Relaxed crystal structures

LiAl(SO4)2 (C2/m), relaxed in r2SCAN:
{"group": "C2/m", "cell": {"a": 7.752, "b": 5.064, "c": 6.599, "beta": 93.54}, "sites": [["Li", "2a", 0, 0, 0], ["Al", "2c", 0, 0, 0.5], ["S", "4i", 0.3417, 0, 0.2731], ["O", "4i", 0.2307, 0, 0.4471], ["O", "4i", 0.2458, 0, 0.0801], ["O", "8j", 0.0443, 0.2615, 0.7078]]}

KAl(SO4)2 (P-3m1), relaxed in r2SCAN:
{"group": "P-3m1", "cell": {"a": 4.983, "c": 7.563}, "sites": [["K", "1a", 0, 0, 0], ["Al", "1b", 0, 0, 0.5], ["S", "2d", "1/3", "2/3", 0.2842], ["O", "2d", "1/3", "2/3", 0.0932], ["O", "6i", 0.1724, 0.8276, 0.3504]]}

LiBe2AlF8 (C2/m), relaxed in r2SCAN:
{"group": "C2/m", "cell": {"a": 7.728, "b": 5.134, "c": 6.559, "beta": 95.54}, "sites": [["Li", "2a", 0, 0, 0], ["Al", "2c", 0, 0, 0.5], ["Be", "4i", 0.3381, 0, 0.2736], ["F", "4i", 0.2246, 0, 0.4593], ["F", "4i", 0.2297, 0, 0.0763], ["F", "8j", 0.0408, 0.2489, 0.6973]]}

LiMg2AlF8 (Cmm2), relaxed in r2SCAN:
{"group": "Cmm2", "cell": {"a": 6.51, "b": 6.372, "c": 5.948}, "sites": [["Li", "2a", 0, 0, 0.99], ["Mg", "2a", 0, 0, 0.4937], ["Al", "2b", 0, 0.5, 0.2445], ["Mg", "2b", 0, 0.5, 0.7551], ["F", "4d", 0.3121, 0, 0.0231], ["F", "4d", 0.311, 0, 0.4758], ["F", "4e", 0, 0.2164, 0.2541], ["F", "4e", 0, 0.1999, 0.7394]]}

LiMgAlF6 (P-31c), relaxed in r2SCAN:
{"group": "P-31c", "cell": {"a": 4.823, "c": 8.728}, "sites": [["Mg", "2b", 0, 0, 0], ["Li", "2c", "1/3", "2/3", 0.25], ["Al", "2d", "2/3", "1/3", 0.25], ["F", "12i", 0.3543, 0.027, 0.133]]}

LiMg2AlF8 (P312), relaxed in r2SCAN:
{"group": "P312", "cell": {"a": 4.879, "c": 17.493}, "sites": [["Mg", "1c", "1/3", "2/3", 0], ["Mg", "1e", "2/3", "1/3", 0], ["Mg", "2g", 0, 0, 0.1296], ["Mg", "2g", 0, 0, 0.3765], ["Li", "2h", "1/3", "2/3", 0.2534], ["Al", "2i", "2/3", "1/3", 0.2527], ["Al", "1d", "1/3", "2/3", 0.5], ["Li", "1f", "2/3", "1/3", 0.5], ["F", "6l", 0.6677, -0.0009, 0.062], ["F", "6l", 0.356, 0.0274, 0.1948], ["F", "6l", 0.9703, 0.6448, 0.3108], ["F", "6l", 0.0292, 0.3554, 0.442]]}

CsAl(SO4)2 (P-3), relaxed in r2SCAN:
{"group": "P-3", "cell": {"a": 4.788, "c": 8.844}, "sites": [["Cs", "1a", 0, 0, 0], ["Al", "1b", 0, 0, 0.5], ["S", "2d", "1/3", "2/3", 0.3189], ["O", "2d", "1/3", "2/3", 0.1547], ["O", "6g", 0.0755, 0.3498, 0.3748]]}

LiMg2AlF8 (Cmm2), relaxed in r2SCAN:
{"group": "Cmm2", "cell": {"a": 6.467, "b": 6.427, "c": 11.842}, "sites": [["Li", "2a", 0, 0, 0], ["Al", "2a", 0, 0, 0.2434], ["Mg", "2a", 0, 0, 0.4918], ["Mg", "2a", 0, 0, 0.7529], ["Mg", "2b", 0, 0.5, 0.1259], ["Li", "2b", 0, 0.5, 0.3729], ["Mg", "2b", 0, 0.5, 0.6155], ["Al", "2b", 0, 0.5, 0.8761], ["F", "4d", 0.3121, 0, 0.9872], ["F", "4d", 0.281, 0, 0.2397], ["F", "4d", 0.2977, 0, 0.4976], ["F", "4d", 0.3111, 0, 0.7598], ["F", "4e", 0, 0.1922, 0.1299], ["F", "4e", 0, 0.1894, 0.3558], ["F", "4e", 0, 0.197, 0.6271], ["F", "4e", 0, 0.2173, 0.8712]]}

LiMg2AlF8 (Cmm2), relaxed in r2SCAN:
{"group": "Cmm2", "cell": {"a": 6.425, "b": 6.471, "c": 17.762}, "sites": [["Al", "2a", 0, 0, 0.003], ["Li", "2b", 0, 0.5, 0.0854], ["Mg", "2a", 0, 0, 0.1694], ["Al", "2b", 0, 0.5, 0.248], ["Li", "2a", 0, 0, 0.3325], ["Mg", "2b", 0, 0.5, 0.4151], ["Al", "2a", 0, 0, 0.4939], ["Li", "2b", 0, 0.5, 0.5807], ["Mg", "2a", 0, 0, 0.659], ["Mg", "2b", 0, 0.5, 0.7436], ["Mg", "2a", 0, 0, 0.8303], ["Mg", "2b", 0, 0.5, 0.9202], ["F", "4d", 0.2828, 0, 0.9995], ["F", "4e", 0, 0.1878, 0.077], ["F", "4d", 0.3078, 0, 0.1722], ["F", "4e", 0, 0.2187, 0.2453], ["F", "4d", 0.3115, 0, 0.3229], ["F", "4e", 0, 0.192, 0.4183], ["F", "4d", 0.282, 0, 0.4915], ["F", "4e", 0, 0.1885, 0.5688], ["F", "4d", 0.2982, 0, 0.6638], ["F", "4e", 0, 0.1984, 0.7496], ["F", "4d", 0.3033, 0, 0.8367], ["F", "4e", 0, 0.1889, 0.9255]]}
